Relaxed surfaces of Sc3InO2 (Pmmn)

Miller indices refer to the conventional cell with roughly a = 3.5 Å, b = 10.7 Å, c = 5.8 Å. A slab's termination, or an adsorbate's site, needn't be the most stable one. Unless it was free, the lattice is the bulk crystal's, which may come from another functional.

A (101) slab (8 In, 16 O and 24 Sc atoms), relaxed in r2SCAN:
48
Lattice="6.7658 0 0 0 10.6298 0 0 0 26.5454" pbc="T T F"
Sc 6.37 7.972 7.586
O 6.635 5.987 7.666
O 6.635 9.957 7.666
In 3.279 7.972 7.866
Sc 1.512 5.574 8.705
Sc 1.512 10.37 8.705
Sc 5.167 0.139 8.826
Sc 5.167 5.176 8.826
In 3.484 2.657 9.382
O 0.144 0.769 9.835
O 0.144 4.546 9.835
Sc 0.63 2.657 10.292
In 1.423 7.972 10.596
Sc 4.569 7.972 10.553
O 4.815 5.951 10.682
O 4.815 9.993 10.682
Sc 6.533 5.469 11.698
Sc 6.533 10.476 11.698
Sc 3.374 0.305 11.842
Sc 3.374 5.01 11.842
O 5.099 0.697 12.93
O 5.099 4.618 12.93
In 1.763 2.657 13.04
Sc 5.47 2.657 13.187
Sc 2.605 7.972 13.359
In 6.312 7.972 13.506
O 2.975 6.012 13.616
O 2.975 9.933 13.616
Sc 4.701 5.62 14.703
Sc 4.701 10.324 14.703
Sc 1.542 0.154 14.847
Sc 1.542 5.161 14.847
O 3.259 0.636 15.863
In 6.652 2.657 15.949
O 3.259 4.678 15.863
Sc 3.506 2.657 15.992
Sc 0.678 7.972 16.253
O 1.165 6.084 16.711
O 1.165 9.861 16.711
In 4.59 7.972 17.163
Sc 2.907 5.454 17.72
Sc 2.907 10.491 17.72
Sc 6.563 0.259 17.84
Sc 6.563 5.055 17.84
In 4.796 2.657 18.679
O 1.44 0.672 18.879
O 1.44 4.643 18.879
Sc 1.705 2.657 18.96

A (011) slab (6 In, 12 O and 18 Sc atoms), relaxed in r2SCAN:
36
Lattice="3.5082 0 0 0 12.1022 0 0 0 28.855" pbc="T T F"
O 0.877 8.929 7.509
In 0.877 0.395 7.861
Sc 2.631 9.887 7.872
Sc 0.877 3.628 8.134
Sc 0.877 7.273 8.624
O 2.631 3.461 9.027
O 0.877 5.362 9.337
Sc 2.631 1.585 9.951
Sc 2.631 5.057 10.407
In 2.631 8.38 10.854
Sc 0.877 10.948 11.027
O 2.631 12.039 11.145
In 0.877 3.109 12.271
Sc 2.631 0.589 13.091
Sc 0.877 7.178 13.087
O 0.877 11.577 13.051
O 2.631 6.514 14.028
Sc 2.631 4.521 14.253
Sc 0.877 10.346 14.602
O 0.877 8.354 14.827
Sc 0.877 2.177 15.764
O 2.631 3.29 15.804
Sc 2.631 7.689 15.768
In 2.631 11.759 16.584
O 0.877 2.829 17.71
Sc 2.631 3.92 17.828
In 0.877 6.488 18.001
Sc 0.877 9.81 18.448
Sc 0.877 1.181 18.904
O 2.631 9.505 19.518
O 0.877 11.407 19.828
Sc 2.631 7.595 20.231
Sc 2.631 11.24 20.721
In 2.631 2.371 20.994
Sc 0.877 4.98 20.983
O 2.631 5.939 21.346

A (012) slab (8 In, 16 O and 24 Sc atoms), relaxed in r2SCAN with the first 22 atoms held:
48
Lattice="3.5082 0 0 0 22.0327 0 0 0 25.927" pbc="T T F"
O 0.877 21.563 11.038
O 2.631 16.06 11.06
Sc 2.631 14.05 11.199
Sc 2.631 0.571 11.375
In 0.877 3.137 11.578
In 2.631 8.639 11.558
Sc 0.877 11.204 11.76
Sc 0.877 19.759 11.937
O 2.631 12.246 12.098
O 0.877 17.748 12.076
Sc 2.631 17.021 12.895
Sc 0.877 6.531 13.032
O 0.877 11.306 13.829
O 2.631 5.803 13.851
Sc 2.631 3.793 13.99
Sc 2.631 12.347 14.167
In 2.631 20.415 14.349
In 0.877 14.913 14.369
Sc 0.877 0.948 14.551
Sc 0.877 9.502 14.728
O 2.631 1.989 14.889
O 0.877 7.492 14.867
Sc 0.877 4.854 7.485
O 0.877 9.935 8.116
O 2.631 4.457 8.21
Sc 2.631 10.912 8.51
In 2.631 18.957 8.949
Sc 2.631 2.536 8.961
O 0.877 6.241 8.991
In 0.877 13.427 8.951
Sc 0.877 21.452 9.005
O 2.631 0.548 9.204
Sc 0.877 8.265 9.192
Sc 2.631 5.674 10.023
Sc 0.877 16.753 10.208
Sc 2.631 6.799 15.719
Sc 0.877 17.877 15.904
O 0.877 0.971 16.723
Sc 2.631 15.287 16.735
Sc 2.631 2.1 16.922
O 2.631 17.311 16.936
In 0.877 4.594 16.978
In 2.631 10.125 16.976
Sc 0.877 21.016 16.966
Sc 0.877 12.64 17.417
O 0.877 19.095 17.717
O 2.631 13.617 17.811
Sc 2.631 18.698 18.442
